Relaxed structures from a DFT study of these cases:
- a 2-atom Ru cluster on α-cristobalite SiO2(101) with 4.9 NH2 per nm²
- a single Ru adatom on α-cristobalite SiO2(101) with 4.9 NH2 per nm²
- a 3-atom Ru cluster on α-cristobalite SiO2(101) with 4.9 NH2 per nm²
- a 4-atom Ru cluster on α-cristobalite SiO2(101) with 4.9 NH2 per nm²
- a 5-atom Ru cluster on α-cristobalite SiO2(101) with 4.9 NH2 per nm²
- a 6-atom Ru cluster on α-cristobalite SiO2(101) with 4.9 NH2 per nm²

They can include metastable forms and reference structures, such as a clean host or a free molecule. Learned potentials proposed many of the starting structures, and made any amorphous part.

A slab (H24N8O56Ru2Si32, net moment 4 μB), relaxed in r2SCAN+rVV10 with the first 40 atoms held:
122
Lattice="12.8567 0 0 -2.0524 12.6918 0 0 0 27.6" pbc="T T F"
H 7.08 2.814 2
H 3.353 5.987 2
H -0.375 9.16 2
H 8.755 12.333 2
H 1.73 0.184 2.474
H 10.859 3.357 2.474
H 7.132 6.53 2.474
H 3.405 9.703 2.474
O 5.86 1.102 3.332
O 2.133 4.275 3.332
O 11.262 7.448 3.332
O 7.535 10.621 3.332
Si 6.589 2.542 3.355
Si 2.862 5.715 3.355
Si -0.866 8.888 3.355
Si 8.264 12.061 3.355
Si 2.254 0.294 3.843
O 9.267 0.518 3.774
Si 11.383 3.467 3.843
O 5.539 3.691 3.774
Si 7.656 6.64 3.843
O 1.812 6.864 3.774
Si 3.929 9.813 3.843
O 10.941 10.037 3.774
O 0 2.816 3.898
O 9.129 5.989 3.898
O 5.402 9.162 3.898
O 1.675 12.335 3.898
Si 5.232 0.017 4.345
O 2.383 1.84 4.29
Si 1.505 3.19 4.345
O 11.512 5.013 4.29
Si 10.634 6.363 4.345
O 7.785 8.186 4.29
Si 6.907 9.536 4.345
O 4.058 11.359 4.29
O 7.806 2.578 4.414
O 4.078 5.75 4.414
O 0.351 8.923 4.414
O 9.48 12.096 4.414
Si 9.096 1.719 4.846
Si 5.381 4.898 4.838
O 10.41 2.663 4.869
O 6.682 5.85 4.864
Si 1.649 8.066 4.852
O 2.953 9.02 4.863
Si 10.776 11.235 4.852
O -0.777 12.194 4.866
O 5.26 0.638 5.837
O 10.688 6.995 5.824
O 6.966 10.186 5.817
O 1.556 3.764 5.862
O 8.807 1.165 6.334
O 5.199 4.323 6.331
O 1.459 7.487 6.346
O 10.566 10.645 6.339
Si 4.713 0.381 7.329
O 9.391 5.287 7.323
Si 10.115 6.735 7.306
O 5.561 8.537 7.278
Si 6.374 9.932 7.29
O 0.175 2.157 7.423
Si 0.975 3.561 7.353
O 1.848 11.682 7.36
O 3.73 1.598 7.747
O -0.009 4.779 7.71
O 9.045 7.89 7.657
O 5.36 11.128 7.658
O 10.915 0.616 7.75
Si 9.449 1.285 7.808
Si 5.819 4.551 7.804
Si 2.052 7.65 7.845
Si -1.715 10.785 7.846
O 7.267 3.857 7.931
O 3.528 6.997 7.936
O -0.222 10.187 7.921
O 5.949 6.103 8.215
Si 12.375 0.998 8.338
O 9.608 2.82 8.301
Si 5.038 7.439 8.342
O 2.171 9.208 8.268
O -1.659 12.342 8.295
O 5.916 0.412 8.403
Si 8.789 4.221 8.379
O 11.316 6.788 8.381
O 7.567 9.911 8.376
Si 1.286 10.56 8.392
O 2.173 3.55 8.47
Si 3.571 2.79 8.813
O 4.792 3.836 8.828
Si -0.244 5.932 8.847
Si 8.861 9.027 8.805
Si 5.164 12.234 8.827
O 8.528 0.495 8.88
O 1.077 6.873 8.869
O 10.179 9.967 8.851
N 8.978 4.869 9.942
N 5.234 8.086 9.907
N 12.181 1.626 9.958
H 11.654 2.499 10.004
H 5.036 9.074 10.043
N 1.444 11.149 9.987
H 8.823 5.866 10.074
N 8.614 8.306 10.326
N 4.898 11.514 10.343
H 0.796 11.897 10.261
N 3.492 2.181 10.448
N -0.562 5.335 10.392
Ru 1.386 1.819 10.524
H 11.794 0.977 10.64
H 3.976 1.297 10.585
H 11.336 5.095 10.607
H 7.645 8.216 10.609
H 8.611 4.356 10.729
H 4.881 7.557 10.691
H 1.401 10.443 10.711
H 3.936 11.466 10.653
H 0.103 4.788 10.918
H 9.203 8.58 11.096
H 5.532 11.684 11.106
H 3.822 2.822 11.164
Ru 1.304 0.476 12.245

A slab (H24N8O56Ru2Si32, net moment 4 μB), relaxed in PBEsol with the first 40 atoms held:
122
Lattice="12.8567 0 0 -2.0524 12.6918 0 0 0 27.6" pbc="T T F"
H 7.08 2.814 2
H 3.353 5.987 2
H -0.375 9.16 2
H 8.755 12.333 2
H 1.73 0.184 2.474
H 10.859 3.357 2.474
H 7.132 6.53 2.474
H 3.405 9.703 2.474
O 5.86 1.102 3.332
O 2.133 4.275 3.332
O 11.262 7.448 3.332
O 7.535 10.621 3.332
Si 6.589 2.542 3.355
Si 2.862 5.715 3.355
Si -0.866 8.888 3.355
Si 8.264 12.061 3.355
Si 2.254 0.294 3.843
O 9.267 0.518 3.774
Si 11.383 3.467 3.843
O 5.539 3.691 3.774
Si 7.656 6.64 3.843
O 1.812 6.864 3.774
Si 3.929 9.813 3.843
O 10.941 10.037 3.774
O 0 2.816 3.898
O 9.129 5.989 3.898
O 5.402 9.162 3.898
O 1.675 12.335 3.898
Si 5.232 0.017 4.345
O 2.383 1.84 4.29
Si 1.505 3.19 4.345
O 11.512 5.013 4.29
Si 10.634 6.363 4.345
O 7.785 8.186 4.29
Si 6.907 9.536 4.345
O 4.058 11.359 4.29
O 7.806 2.578 4.414
O 4.078 5.75 4.414
O 0.351 8.923 4.414
O 9.48 12.096 4.414
Si 9.11 1.723 4.859
O 10.416 2.678 4.882
Si 5.378 4.893 4.864
O 6.688 5.848 4.883
Si 1.647 8.062 4.859
O 2.963 9.009 4.878
Si 10.787 11.236 4.877
O -0.772 12.204 4.876
O 1.534 3.85 5.821
O 10.674 7.005 5.829
O 6.901 10.171 5.847
O 5.256 0.602 5.855
O 1.407 7.439 6.336
O 8.925 1.18 6.379
O 5.187 4.342 6.385
O 10.635 10.696 6.403
Si 4.599 0.384 7.326
Si 0.902 3.671 7.29
Si 10.053 6.837 7.306
Si 6.308 9.947 7.335
O 0.096 2.266 7.357
O 9.22 5.444 7.369
O 5.51 8.537 7.373
O 1.78 11.673 7.449
O 3.62 1.685 7.554
O -0.096 4.902 7.613
O 9.058 8.08 7.604
O 5.297 11.156 7.75
Si 1.994 7.715 7.826
Si 9.46 1.417 7.895
Si 5.726 4.524 7.907
Si -1.676 10.906 7.936
O 3.444 6.982 7.958
O 10.918 0.757 8.12
O 7.198 3.881 8.093
O 2.173 9.274 8.135
O -0.237 10.27 8.208
O 9.592 2.977 8.321
O -1.61 12.485 8.332
O 5.849 0.562 8.406
Si 12.46 1.167 8.449
O 2.115 3.706 8.375
O 5.839 6.077 8.367
O 11.236 6.864 8.416
Si 4.936 7.43 8.415
O 7.493 9.995 8.442
Si 8.721 4.345 8.454
Si 3.405 2.787 8.719
Si -0.299 5.997 8.806
Si 8.843 9.155 8.811
Si 1.314 10.593 8.756
Si 5.087 12.355 8.814
O 8.423 0.66 8.895
O 4.711 3.731 8.917
O 1.001 6.975 8.912
O 10.105 10.164 8.93
N -0.073 1.85 10
N 8.984 5.011 10.012
N 5.079 8.077 10.009
H -0.308 2.848 10.12
H 8.808 6.023 10.117
H 4.47 8.911 10.131
Ru 1.819 12.589 10.111
N 3.038 1.957 10.226
H 1.996 1.876 10.307
N -0.571 5.187 10.296
N 8.571 8.335 10.298
H 1.282 8.723 10.41
H 11.281 5.096 10.506
N 1.239 9.749 10.468
N 4.964 11.696 10.46
H 7.58 8.28 10.558
H 5.712 10.998 10.589
Ru 3.03 10.781 10.657
H 12.458 1.32 10.809
H 8.606 4.506 10.812
H 4.849 7.418 10.757
H 3.389 2.431 11.063
H -0.055 5.508 11.114
H 9.148 8.588 11.097
H 0.482 10.021 11.096
H 5.119 12.422 11.171

A slab (H24N8O56Ru2Si32, net moment 4 μB), relaxed in rev-vdW-DF2 with the first 40 atoms held:
122
Lattice="12.8567 0 0 -2.0524 12.6918 0 0 0 27.6" pbc="T T F"
H 7.08 2.814 2
H 3.353 5.987 2
H -0.375 9.16 2
H 8.755 12.333 2
H 1.73 0.184 2.474
H 10.859 3.357 2.474
H 7.132 6.53 2.474
H 3.405 9.703 2.474
O 5.86 1.102 3.332
O 2.133 4.275 3.332
O 11.262 7.448 3.332
O 7.535 10.621 3.332
Si 6.589 2.542 3.355
Si 2.862 5.715 3.355
Si -0.866 8.888 3.355
Si 8.264 12.061 3.355
Si 2.254 0.294 3.843
O 9.267 0.518 3.774
Si 11.383 3.467 3.843
O 5.539 3.691 3.774
Si 7.656 6.64 3.843
O 1.812 6.864 3.774
Si 3.929 9.813 3.843
O 10.941 10.037 3.774
O 0 2.816 3.898
O 9.129 5.989 3.898
O 5.402 9.162 3.898
O 1.675 12.335 3.898
Si 5.232 0.017 4.345
O 2.383 1.84 4.29
Si 1.505 3.19 4.345
O 11.512 5.013 4.29
Si 10.634 6.363 4.345
O 7.785 8.186 4.29
Si 6.907 9.536 4.345
O 4.058 11.359 4.29
O 7.806 2.578 4.414
O 4.078 5.75 4.414
O 0.351 8.923 4.414
O 9.48 12.096 4.414
Si 9.108 1.718 4.866
O 10.417 2.678 4.893
Si 5.378 4.889 4.87
O 6.689 5.849 4.893
Si 1.647 8.058 4.864
O 2.962 9.014 4.891
Si 10.783 11.235 4.873
O -0.769 12.201 4.89
O 5.205 0.641 5.847
O 1.544 3.869 5.815
O 10.693 7.014 5.83
O 6.923 10.18 5.846
O 1.426 7.409 6.339
O 8.921 1.144 6.377
O 5.192 4.309 6.384
O 10.59 10.67 6.386
Si 0.966 3.631 7.302
Si 10.113 6.789 7.321
Si 4.684 0.401 7.371
O 0.255 2.172 7.353
O 9.337 5.359 7.363
O 5.614 8.495 7.389
Si 6.387 9.924 7.353
O 1.904 11.665 7.511
O -0.105 4.789 7.677
O 9.073 7.983 7.669
O 3.635 1.595 7.771
Si 2.084 7.586 7.816
O 5.339 11.09 7.8
Si 9.555 1.332 7.867
Si 5.815 4.473 7.881
O 3.554 6.882 7.872
O -0.106 10.219 7.917
Si -1.592 10.825 7.869
O 11.03 0.669 7.968
O 7.284 3.795 7.986
O 2.294 9.139 8.193
O 6.003 0.604 8.325
O 9.692 2.889 8.318
O 5.975 6.029 8.337
O -1.5 12.385 8.348
Si 12.552 1.068 8.412
O 2.208 3.742 8.351
Si 8.797 4.248 8.42
O 11.319 6.842 8.412
Si 5.03 7.358 8.394
O 7.614 9.998 8.42
Si 1.406 10.479 8.603
Si 3.465 2.821 8.815
Si -0.249 5.935 8.838
Si 8.928 9.117 8.838
Si 5.166 12.348 8.811
O 8.576 0.551 8.912
O 4.811 3.723 8.936
O 1.103 6.851 8.907
O 10.271 10.037 8.916
N -0.086 1.735 9.987
N 8.983 4.894 10.001
N 5.102 7.958 10.011
H -0.405 2.698 10.144
H 8.77 5.888 10.136
H 4.491 8.76 10.212
N 0.963 10.029 10.344
H 2.027 2.034 10.442
N 3.051 2.225 10.421
N -0.513 5.203 10.368
N 8.649 8.381 10.365
N 4.851 11.747 10.443
Ru 2.812 10.999 10.532
H 11.356 5.096 10.619
H 7.67 8.316 10.649
H 0.95 9.026 10.559
H 4.955 7.261 10.742
H 5.549 11.057 10.75
H 12.519 1.147 10.781
H 8.618 4.349 10.781
H 0.166 10.489 10.785
Ru 3.999 0.316 11.082
H 3.248 2.921 11.147
H 9.248 8.63 11.147
H 4.845 12.517 11.128
H 0.038 5.522 11.16

A slab (H24N8O56Ru2Si32, net moment 4 μB), relaxed in PBEsol with the first 40 atoms held:
122
Lattice="12.8567 0 0 -2.0524 12.6918 0 0 0 27.6" pbc="T T F"
H 7.08 2.814 2
H 3.353 5.987 2
H -0.375 9.16 2
H 8.755 12.333 2
H 1.73 0.184 2.474
H 10.859 3.357 2.474
H 7.132 6.53 2.474
H 3.405 9.703 2.474
O 5.86 1.102 3.332
O 2.133 4.275 3.332
O 11.262 7.448 3.332
O 7.535 10.621 3.332
Si 6.589 2.542 3.355
Si 2.862 5.715 3.355
Si -0.866 8.888 3.355
Si 8.264 12.061 3.355
Si 2.254 0.294 3.843
O 9.267 0.518 3.774
Si 11.383 3.467 3.843
O 5.539 3.691 3.774
Si 7.656 6.64 3.843
O 1.812 6.864 3.774
Si 3.929 9.813 3.843
O 10.941 10.037 3.774
O 0 2.816 3.898
O 9.129 5.989 3.898
O 5.402 9.162 3.898
O 1.675 12.335 3.898
Si 5.232 0.017 4.345
O 2.383 1.84 4.29
Si 1.505 3.19 4.345
O 11.512 5.013 4.29
Si 10.634 6.363 4.345
O 7.785 8.186 4.29
Si 6.907 9.536 4.345
O 4.058 11.359 4.29
O 7.806 2.578 4.414
O 4.078 5.75 4.414
O 0.351 8.923 4.414
O 9.48 12.096 4.414
Si 9.107 1.719 4.867
O 10.417 2.673 4.883
Si 5.381 4.892 4.866
O 6.688 5.849 4.881
Si 1.653 8.067 4.864
O 2.961 9.023 4.881
Si 10.779 11.232 4.857
O -0.773 12.195 4.883
O 5.273 0.655 5.833
O 10.673 7.03 5.815
O 6.958 10.182 5.826
O 1.464 3.789 5.86
O 10.572 10.601 6.339
O 8.921 1.175 6.389
O 5.19 4.342 6.38
O 1.473 7.516 6.383
Si 4.672 0.435 7.318
O 9.347 5.357 7.34
Si 10.076 6.802 7.296
Si 6.367 9.964 7.313
O 1.802 11.723 7.341
Si 0.965 3.615 7.395
O 5.592 8.541 7.364
O 0.202 2.185 7.548
O 9.019 7.98 7.64
O 5.34 11.174 7.636
O 3.678 1.656 7.679
O -0.077 4.813 7.775
Si -1.686 10.77 7.838
Si 9.466 1.348 7.912
Si 5.784 4.52 7.888
Si 2.062 7.717 7.889
O 7.269 3.885 7.991
O 3.525 7.047 8.034
O -0.211 10.122 7.975
O 10.937 0.671 8.066
O -1.538 12.348 8.19
O 5.899 6.075 8.343
O 11.305 6.912 8.35
O 2.198 9.274 8.33
O 5.864 0.445 8.417
O 9.621 2.897 8.371
O 2.237 3.719 8.385
Si 8.782 4.295 8.438
Si 5.05 7.457 8.447
O 7.572 10.022 8.397
Si 1.284 10.618 8.412
Si 12.477 0.978 8.452
Si 3.487 2.785 8.845
Si -0.273 6.04 8.834
Si 8.847 9.097 8.819
Si 5.123 12.265 8.827
O 8.47 0.559 8.928
O 4.824 3.714 8.919
O 1.055 6.96 8.923
O 10.18 10.035 8.901
N 9.015 4.994 9.976
N 5.294 8.124 10.006
N 1.452 11.297 9.977
H 8.705 5.962 10.136
H 5.09 9.127 10.126
H 1.158 12.276 10.091
N 12.586 1.316 10.174
N 3.107 2.052 10.344
N 8.552 8.327 10.318
N 4.845 11.474 10.321
N -0.687 5.498 10.444
H 7.544 8.234 10.516
H 3.846 11.397 10.549
H 0.643 1.051 10.576
Ru -0.382 3.4 10.562
H 11.161 5.625 10.632
H 11.859 0.846 10.726
H 8.9 4.418 10.809
H 4.938 7.597 10.804
H 1.135 10.744 10.773
H 2.347 2.533 10.874
H 3.887 1.861 10.976
H 9.056 8.658 11.139
H 5.384 11.77 11.132
H -0.127 5.861 11.226
Ru 0.475 3.349 12.552

A slab (H24N8O56Ru2Si32, net moment 4 μB), relaxed in rev-vdW-DF2 with the first 40 atoms held:
122
Lattice="12.8567 0 0 -2.0524 12.6918 0 0 0 27.6" pbc="T T F"
H 7.08 2.814 2
H 3.353 5.987 2
H -0.375 9.16 2
H 8.755 12.333 2
H 1.73 0.184 2.474
H 10.859 3.357 2.474
H 7.132 6.53 2.474
H 3.405 9.703 2.474
O 5.86 1.102 3.332
O 2.133 4.275 3.332
O 11.262 7.448 3.332
O 7.535 10.621 3.332
Si 6.589 2.542 3.355
Si 2.862 5.715 3.355
Si -0.866 8.888 3.355
Si 8.264 12.061 3.355
Si 2.254 0.294 3.843
O 9.267 0.518 3.774
Si 11.383 3.467 3.843
O 5.539 3.691 3.774
Si 7.656 6.64 3.843
O 1.812 6.864 3.774
Si 3.929 9.813 3.843
O 10.941 10.037 3.774
O 0 2.816 3.898
O 9.129 5.989 3.898
O 5.402 9.162 3.898
O 1.675 12.335 3.898
Si 5.232 0.017 4.345
O 2.383 1.84 4.29
Si 1.505 3.19 4.345
O 11.512 5.013 4.29
Si 10.634 6.363 4.345
O 7.785 8.186 4.29
Si 6.907 9.536 4.345
O 4.058 11.359 4.29
O 7.806 2.578 4.414
O 4.078 5.75 4.414
O 0.351 8.923 4.414
O 9.48 12.096 4.414
Si 9.105 1.716 4.871
O 10.419 2.673 4.893
Si 5.379 4.889 4.871
O 6.689 5.849 4.891
Si 1.652 8.063 4.869
O 2.962 9.023 4.891
Si 10.777 11.229 4.861
O -0.771 12.194 4.893
O 5.281 0.663 5.834
O 10.67 7.039 5.817
O 6.956 10.19 5.829
O 1.471 3.804 5.859
O 10.562 10.584 6.338
O 8.91 1.143 6.383
O 5.175 4.315 6.376
O 1.461 7.487 6.379
Si 4.681 0.432 7.321
O 9.359 5.345 7.336
Si 10.077 6.801 7.302
Si 6.372 9.962 7.322
O 1.832 11.704 7.336
Si 0.972 3.614 7.394
O 5.616 8.523 7.368
O 0.224 2.171 7.54
O 3.666 1.641 7.686
O 9.012 7.969 7.669
O 5.327 11.156 7.664
O -0.085 4.796 7.796
Si -1.655 10.746 7.824
Si 9.494 1.314 7.894
O 7.291 3.825 7.934
Si 5.806 4.479 7.873
Si 2.089 7.678 7.873
O -0.181 10.077 7.919
O 10.966 0.623 8.011
O 3.551 6.99 7.979
O -1.483 12.328 8.169
O 9.67 2.87 8.335
O 5.945 6.04 8.319
O 2.244 9.241 8.305
O 5.873 0.455 8.428
Si 12.501 0.945 8.425
O 2.242 3.722 8.396
Si 8.797 4.251 8.41
O 11.312 6.912 8.358
Si 5.071 7.411 8.425
O 7.583 10.029 8.407
Si 1.31 10.577 8.387
Si -0.266 6.038 8.846
Si 8.861 9.107 8.839
Si 5.131 12.269 8.847
O 8.5 0.543 8.93
Si 3.491 2.777 8.852
O 4.846 3.689 8.921
O 1.082 6.938 8.925
O 10.212 10.03 8.903
N 8.986 4.92 9.969
N 5.266 8.05 10.005
N 1.435 11.231 9.968
H 1.108 12.194 10.106
N 12.568 1.274 10.156
H 8.643 5.865 10.16
H 5.039 9.04 10.152
N 3.115 2.043 10.355
N 8.596 8.376 10.364
N 4.872 11.513 10.363
N -0.658 5.513 10.474
H 0.61 0.998 10.575
Ru -0.419 3.376 10.597
H 7.608 8.258 10.61
H 3.89 11.423 10.635
H 11.833 0.786 10.682
H 11.213 5.693 10.707
H 8.918 4.32 10.789
H 4.93 7.492 10.789
H 1.141 10.65 10.752
H 2.388 2.527 10.911
H 3.9 1.806 10.965
H -0.055 5.873 11.223
H 9.14 8.696 11.161
H 5.452 11.786 11.153
Ru 0.372 3.29 12.635

A slab (H24N8O56Ru3Si32, net moment 8 μB), relaxed in r2SCAN+rVV10 with the first 40 atoms held:
123
Lattice="12.8567 0 0 -2.0524 12.6918 0 0 0 27.6" pbc="T T F"
H 7.08 2.814 2
H 3.353 5.987 2
H -0.375 9.16 2
H 8.755 12.333 2
H 1.73 0.184 2.474
H 10.859 3.357 2.474
H 7.132 6.53 2.474
H 3.405 9.703 2.474
O 5.86 1.102 3.332
O 2.133 4.275 3.332
O 11.262 7.448 3.332
O 7.535 10.621 3.332
Si 6.589 2.542 3.355
Si 2.862 5.715 3.355
Si -0.866 8.888 3.355
Si 8.264 12.061 3.355
Si 2.254 0.294 3.843
O 9.267 0.518 3.774
Si 11.383 3.467 3.843
O 5.539 3.691 3.774
Si 7.656 6.64 3.843
O 1.812 6.864 3.774
Si 3.929 9.813 3.843
O 10.941 10.037 3.774
O 0 2.816 3.898
O 9.129 5.989 3.898
O 5.402 9.162 3.898
O 1.675 12.335 3.898
Si 5.232 0.017 4.345
O 2.383 1.84 4.29
Si 1.505 3.19 4.345
O 11.512 5.013 4.29
Si 10.634 6.363 4.345
O 7.785 8.186 4.29
Si 6.907 9.536 4.345
O 4.058 11.359 4.29
O 7.806 2.578 4.414
O 4.078 5.75 4.414
O 0.351 8.923 4.414
O 9.48 12.096 4.414
Si 5.379 4.894 4.847
Si 1.65 8.068 4.845
Si 9.105 1.716 4.853
O 10.409 2.673 4.868
O 6.681 5.85 4.868
O 2.955 9.022 4.867
Si 10.777 11.238 4.853
O -0.773 12.192 4.868
O 5.234 0.644 5.839
O 1.511 3.836 5.824
O 10.688 6.993 5.833
O 6.956 10.176 5.822
O 8.911 1.119 6.341
O 5.195 4.305 6.341
O 1.441 7.48 6.329
O 10.562 10.662 6.347
Si 4.683 0.373 7.332
O 0.243 2.109 7.342
Si 0.959 3.56 7.311
O 9.419 5.235 7.289
Si 10.109 6.697 7.309
O 5.622 8.481 7.306
Si 6.381 9.913 7.303
O 1.84 11.655 7.354
O 9.027 7.839 7.679
O 5.342 11.086 7.677
Si 9.519 1.266 7.835
O 3.656 1.54 7.785
Si 5.802 4.476 7.83
O -0.081 4.704 7.76
Si 2.032 7.637 7.824
Si -1.709 10.778 7.85
O 10.995 0.618 7.933
O 3.516 7.004 7.897
O -0.231 10.129 7.921
O 7.272 3.836 7.961
O 9.656 2.817 8.264
O 2.2 3.632 8.343
O 5.917 6.032 8.255
Si 5.025 7.375 8.326
O 2.178 9.186 8.276
O -1.565 12.32 8.339
O 5.905 0.399 8.388
Si 12.505 1.017 8.383
Si 8.799 4.189 8.361
O 11.282 6.753 8.422
O 7.591 9.938 8.373
Si 1.278 10.527 8.372
Si 3.489 2.789 8.805
O 4.835 3.671 8.842
Si -0.26 5.9 8.85
O 1.041 6.863 8.822
Si 8.855 9.005 8.794
Si 5.162 12.234 8.815
O 8.536 0.484 8.859
O 10.159 9.978 8.851
N 8.871 4.873 9.93
N -0.152 1.67 9.951
N 5.095 7.944 9.97
N 1.435 11.103 9.977
H 12.41 2.631 10.106
H 4.779 8.906 10.091
H 0.866 11.901 10.227
H 8.722 7.239 10.319
H 6.055 7.919 10.322
N 8.518 8.232 10.271
N 4.905 11.538 10.344
N 3.146 2.33 10.442
H 9.764 4.759 10.398
N -0.531 5.247 10.405
H 2.214 1.926 10.546
H 8.127 4.616 10.565
H 12.415 1.107 10.738
H 1.362 10.402 10.704
H 3.949 11.472 10.664
H 3.829 1.749 10.915
H 0.335 5.02 10.91
H 11.81 5.869 11.018
H 5.543 11.717 11.102
H 8.687 8.688 11.154
Ru 3.754 6.605 11.262
Ru 2.982 4.352 11.567
Ru 2.29 6.048 13.045

A slab (H24N8O56Ru3Si32, net moment 8 μB), relaxed in r2SCAN+rVV10 with the first 40 atoms held:
123
Lattice="12.8567 0 0 -2.0524 12.6918 0 0 0 27.6" pbc="T T F"
H 7.08 2.814 2
H 3.353 5.987 2
H -0.375 9.16 2
H 8.755 12.333 2
H 1.73 0.184 2.474
H 10.859 3.357 2.474
H 7.132 6.53 2.474
H 3.405 9.703 2.474
O 5.86 1.102 3.332
O 2.133 4.275 3.332
O 11.262 7.448 3.332
O 7.535 10.621 3.332
Si 6.589 2.542 3.355
Si 2.862 5.715 3.355
Si -0.866 8.888 3.355
Si 8.264 12.061 3.355
Si 2.254 0.294 3.843
O 9.267 0.518 3.774
Si 11.383 3.467 3.843
O 5.539 3.691 3.774
Si 7.656 6.64 3.843
O 1.812 6.864 3.774
Si 3.929 9.813 3.843
O 10.941 10.037 3.774
O 0 2.816 3.898
O 9.129 5.989 3.898
O 5.402 9.162 3.898
O 1.675 12.335 3.898
Si 5.232 0.017 4.345
O 2.383 1.84 4.29
Si 1.505 3.19 4.345
O 11.512 5.013 4.29
Si 10.634 6.363 4.345
O 7.785 8.186 4.29
Si 6.907 9.536 4.345
O 4.058 11.359 4.29
O 7.806 2.578 4.414
O 4.078 5.75 4.414
O 0.351 8.923 4.414
O 9.48 12.096 4.414
Si 5.373 4.891 4.846
Si 1.65 8.067 4.843
Si 9.104 1.719 4.857
O 10.41 2.675 4.868
O 6.68 5.846 4.869
O 2.956 9.019 4.868
Si 10.781 11.238 4.853
O -0.773 12.194 4.866
O 5.254 0.658 5.827
O 1.554 3.834 5.824
O 10.664 6.983 5.841
O 6.942 10.153 5.836
O 5.127 4.301 6.325
O 1.431 7.48 6.327
O 8.917 1.146 6.358
O 10.599 10.658 6.35
Si 4.683 0.389 7.31
O 0.253 2.092 7.288
Si 0.993 3.531 7.301
O 9.306 5.294 7.317
Si 10.083 6.709 7.32
Si 6.353 9.911 7.317
O 1.872 11.651 7.323
O 5.608 8.475 7.355
O 3.633 1.542 7.723
O -0.068 4.686 7.705
O 9.062 7.887 7.736
O 5.312 11.087 7.673
O 7.219 3.779 7.84
Si 5.75 4.439 7.809
Si 2.022 7.649 7.821
Si 9.478 1.301 7.87
O 3.494 6.992 7.899
Si -1.684 10.824 7.858
O 10.957 0.666 7.999
O -0.213 10.174 8.001
O 5.91 6.001 8.229
O 9.581 2.847 8.337
Si 5.008 7.336 8.336
O 2.166 9.189 8.276
O -1.574 12.375 8.301
O 5.895 0.414 8.374
Si 12.481 1.063 8.369
O 2.173 3.563 8.396
Si 8.7 4.204 8.354
O 11.28 6.721 8.414
O 7.559 9.96 8.398
Si 1.318 10.568 8.39
Si 3.49 2.711 8.848
O 4.784 3.68 8.846
Si -0.246 5.875 8.78
O 1.01 6.884 8.817
Si 8.854 9.082 8.809
Si 5.135 12.234 8.816
O 8.503 0.489 8.874
O 10.162 10.04 8.851
N 12.534 1.832 9.896
N 8.76 4.873 9.923
N 5.062 7.823 10.006
N 1.572 11.189 9.953
H 8.232 5.727 10.061
H 1.544 12.185 10.129
H 0.543 2.259 10.206
H 4.689 8.754 10.187
H 12.145 4.195 10.303
N 8.503 8.377 10.332
N 4.913 11.513 10.342
N 3.353 2.003 10.389
N -0.356 5.15 10.354
H 6.019 7.821 10.36
H 2.54 1.428 10.565
H 3.946 11.349 10.599
H 12.077 1.389 10.679
H 8.567 4.246 10.693
H 9.218 7.771 10.715
H 1.273 10.666 10.762
H 11.913 5.649 11.014
H 8.206 9.016 11.059
H 5.424 11.894 11.123
H 3.443 2.672 11.158
Ru 3.875 6.258 11.226
Ru 1.753 5.124 11.338
Ru 3.353 4.851 13.052
